Relaxed point defects in ScHf5N12Li13 (P31m)

Each is one defect in a periodic cell, named by the atoms that it adds and removes. Nearby atoms may have rearranged, and its site needn't be the most stable one. Unless it was free, the lattice is the bulk crystal's, which may come from another functional.

One N vacancy (Hf20Li52N47Sc4), relaxed in r2SCAN:
123
Lattice="0 0 10.8528 11.2688 0 0 -5.6344 9.7591 0" pbc="T T T"
N 7.464 0 1.266
N -0.903 1.58 1.275
N 4.693 1.591 1.254
N 1.911 3.282 1.257
N 7.523 3.286 1.266
N -0.973 4.874 1.269
N 4.661 4.886 1.269
N -3.724 6.477 1.257
N 1.889 6.473 1.266
N -0.942 8.168 1.254
N 4.731 8.179 1.275
Li 3.591 0 1.98
Li 9.243 0 2.001
Li 6.627 1.731 2.018
Li 0.966 1.785 2.044
Li 3.815 3.137 2.006
Li 9.458 3.134 2.01
Li 0.816 4.858 2.023
Li 6.45 4.901 2.023
Li -1.819 6.622 2.006
Li 3.824 6.625 2.01
Li 0.993 8.028 2.018
Li 6.6 7.974 2.044
Li 5.609 0 2.566
Li 11.165 0 2.648
Li -2.804 4.879 2.572
Li 2.83 4.88 2.572
Li 7.627 0 3.393
Li 4.613 1.727 3.391
Li 10.258 1.744 3.407
Li 1.838 3.144 3.407
Li 7.446 3.15 3.393
Li -0.816 4.88 3.395
Li 4.818 4.879 3.395
Li -3.797 6.616 3.407
Li 1.812 6.609 3.393
Li -1.021 8.032 3.391
Li 4.624 8.015 3.407
Li 1.966 0 3.49
N 3.79 0 4.201
N 9.44 0 4.195
N 0.911 1.589 4.21
N 6.546 1.587 4.199
N 3.733 3.291 4.205
N 9.364 3.293 4.201
N 0.982 4.877 4.203
N 6.617 4.882 4.203
N -1.901 6.468 4.205
N 3.729 6.466 4.201
N 0.911 8.172 4.199
N 6.545 8.17 4.21
Hf 5.631 0 5.448
Hf 11.261 0 5.474
Hf 2.818 1.628 5.477
Hf 8.448 1.627 5.461
Hf 0.002 3.254 5.467
Hf 5.631 3.251 5.457
Hf 2.817 4.883 5.451
Hf 8.452 4.876 5.451
Hf -0.004 6.508 5.457
Hf 5.636 6.505 5.467
Hf -2.817 8.131 5.477
Hf 2.813 8.132 5.461
N 1.889 0 6.649
N 7.525 0 6.637
N 4.69 1.637 6.642
N 10.32 1.636 6.646
N 1.869 3.245 6.647
N 7.507 3.239 6.635
N -0.928 4.88 6.639
N 4.706 4.879 6.639
N 1.873 6.52 6.635
N 7.504 6.514 6.647
N -0.944 8.122 6.642
N 4.686 8.123 6.646
Li 9.366 0 7.545
Li 6.599 1.643 7.532
Li 3.765 3.245 7.539
Li 9.394 3.24 7.538
Li 0.915 4.901 7.533
Li 6.549 4.858 7.533
Li -1.869 6.514 7.539
Li 3.76 6.519 7.538
Li 0.965 8.116 7.532
Li 3.726 0 7.553
Li 0.955 1.63 7.551
Li -4.679 8.129 7.551
Li 7.477 0 8.809
Li -0.932 1.62 8.798
Li 4.753 1.608 8.781
Li 1.863 3.309 8.779
Li 7.529 3.274 8.804
Li -0.956 4.866 8.807
Li 4.678 4.893 8.807
Li 1.894 6.485 8.804
Li 7.497 6.45 8.779
Li 4.702 8.139 8.798
Li -0.882 8.151 8.781
Li 1.85 0 8.851
N 3.781 3.219 9.633
N -1.853 6.54 9.633
N 3.7 0 9.668
N 9.35 0 9.661
N 0.975 1.656 9.678
N 6.607 1.675 9.655
N -1.852 3.208 9.661
N 0.89 4.883 9.656
N 6.525 4.876 9.656
N 3.783 6.551 9.661
N -4.659 8.103 9.678
N 0.972 8.085 9.655
Hf 2.877 1.728 10.743
Hf -2.757 8.031 10.743
Sc 5.618 0 10.827
Sc 11.187 0 10.784
Hf 8.431 1.627 10.829
Hf 0.006 3.241 10.842
Hf 5.669 3.277 10.848
Sc 2.827 4.904 10.822
Sc 8.461 4.855 10.822
Hf 0.035 6.482 10.848
Hf 5.641 6.518 10.842
Hf 2.796 8.132 10.829
